Relaxed surfaces of MgAgAl (Amm2)

Miller indices refer to the conventional cell with roughly a = 8.7 Å, b = 5.5 Å, c = 9.3 Å. A slab's termination, or an adsorbate's site, needn't be the most stable one. Unless it was free, the lattice is the bulk crystal's, which may come from another functional.

A (100) slab (4 Ag, 4 Al and 4 Mg atoms), relaxed in RPBE with the first 6 atoms held:
12
Lattice="5.4196 0 0 -2.6 4.7552 0 0 0 21.7047" pbc="T T F"
Al 1.356 2.409 5.948
Ag 2.614 0.073 6.002
Ag 4.009 2.427 6.002
Mg 5.41 0.006 7.59
Ag 0.14 3.131 8.281
Mg 2.754 1.581 8.723
Al -1.303 3.986 10.426
Al 0.005 1.56 10.465
Al 1.454 4.002 10.465
Mg 2.721 1.6 12.115
Ag 0.061 3.177 12.695
Mg 5.413 0.004 13.074

A (100) slab with H added as an adsorbate (4 Ag, 4 Al, 1 H and 4 Mg atoms), relaxed in RPBE with the first 6 atoms held:
13
Lattice="5.4196 0 0 -2.6 4.7552 0 0 0 21.7047" pbc="T T F"
Mg -2.578 4.742 6.159
Ag 0.1 3.154 6.544
Mg 2.754 1.58 7.112
Al 0.041 1.53 8.782
Al -1.278 3.971 8.782
Al 1.496 3.985 8.782
Mg 2.721 1.534 10.369
Ag 0.197 3.166 10.932
Mg 2.797 4.667 11.706
Ag 3.896 2.194 12.949
Al 1.262 2.284 13.262
Ag -0.182 4.665 13.427
H 0.811 3.33 14.538

A (100) slab with H added as an adsorbate (4 Ag, 4 Al, 1 H and 4 Mg atoms), relaxed in RPBE with the first 6 atoms held:
13
Lattice="5.4196 0 0 -2.6 4.7552 0 0 0 21.7047" pbc="T T F"
Mg -2.578 4.742 6.159
Ag 0.1 3.154 6.544
Mg 2.754 1.58 7.112
Al 0.041 1.53 8.782
Al -1.278 3.971 8.782
Al 1.496 3.985 8.782
Mg 2.75 1.583 10.403
Ag 0.174 3.111 10.914
Mg 5.366 0.032 11.711
Ag 2.543 0.116 13.155
Ag 3.938 2.468 13.155
Al 1.317 2.433 13.258
H 0.343 3.01 14.523

A (100) slab with H added as an adsorbate (4 Ag, 4 Al, 1 H and 4 Mg atoms), relaxed in RPBE with the first 6 atoms held:
13
Lattice="5.4196 0 0 -2.6 4.7552 0 0 0 21.7047" pbc="T T F"
Al 1.356 2.409 5.948
Ag 2.614 0.073 6.002
Ag 4.009 2.427 6.002
Mg 5.41 0.006 7.59
Ag 0.14 3.131 8.281
Mg 2.754 1.581 8.723
Al -1.305 3.988 10.377
Al 0.023 1.573 10.501
Al 1.45 3.98 10.501
Mg 2.722 1.6 11.916
Ag 0.004 3.211 12.723
Mg -2.537 4.718 13.062
H -1.075 3.851 14.05

A (100) slab (4 Ag, 4 Al and 4 Mg atoms), relaxed in RPBE with the first 6 atoms held:
12
Lattice="5.4196 0 0 -2.6 4.7552 0 0 0 21.7047" pbc="T T F"
Mg -2.578 4.742 6.159
Ag 0.1 3.154 6.544
Mg 2.754 1.58 7.112
Al 0.041 1.53 8.782
Al -1.278 3.971 8.782
Al 1.496 3.985 8.782
Mg 2.762 1.569 10.444
Ag 0.17 3.105 10.91
Mg 2.822 4.741 11.755
Ag 2.657 0.039 13.196
Al 1.391 2.374 13.229
Ag 4.047 2.39 13.188

A (100) slab with CO added as an adsorbate (4 Ag, 4 Al, 1 C, 4 Mg and 1 O atoms), relaxed in RPBE with the first 6 atoms held:
14
Lattice="5.4196 0 0 -2.6 4.7552 0 0 0 21.7047" pbc="T T F"
Mg -2.578 4.742 6.159
Ag 0.1 3.154 6.544
Mg 2.754 1.58 7.112
Al 0.041 1.53 8.782
Al -1.278 3.971 8.782
Al 1.496 3.985 8.782
Mg 2.746 1.583 10.335
Ag 0.154 3.126 10.915
Mg 5.332 0.041 11.72
Ag 2.527 0.113 13.113
Ag 3.932 2.453 13.098
Al 1.295 2.437 13.257
C 1.065 2.666 15.24
O 0.982 2.765 16.391

A (100) slab with CO added as an adsorbate (4 Ag, 4 Al, 1 C, 4 Mg and 1 O atoms), relaxed in RPBE with the first 6 atoms held:
14
Lattice="5.4196 0 0 -2.6 4.7552 0 0 0 21.7047" pbc="T T F"
Al 1.356 2.409 5.948
Ag 2.614 0.073 6.002
Ag 4.009 2.427 6.002
Mg 5.41 0.006 7.59
Ag 0.14 3.131 8.281
Mg 2.754 1.581 8.723
Al 0.012 1.556 10.449
Al -1.297 3.985 10.408
Al 1.463 4.001 10.434
Mg 2.718 1.598 12.007
Ag 0.092 3.177 12.641
Mg 2.816 4.736 13.015
C 0.218 0.194 15.274
O 0.39 0.327 16.401
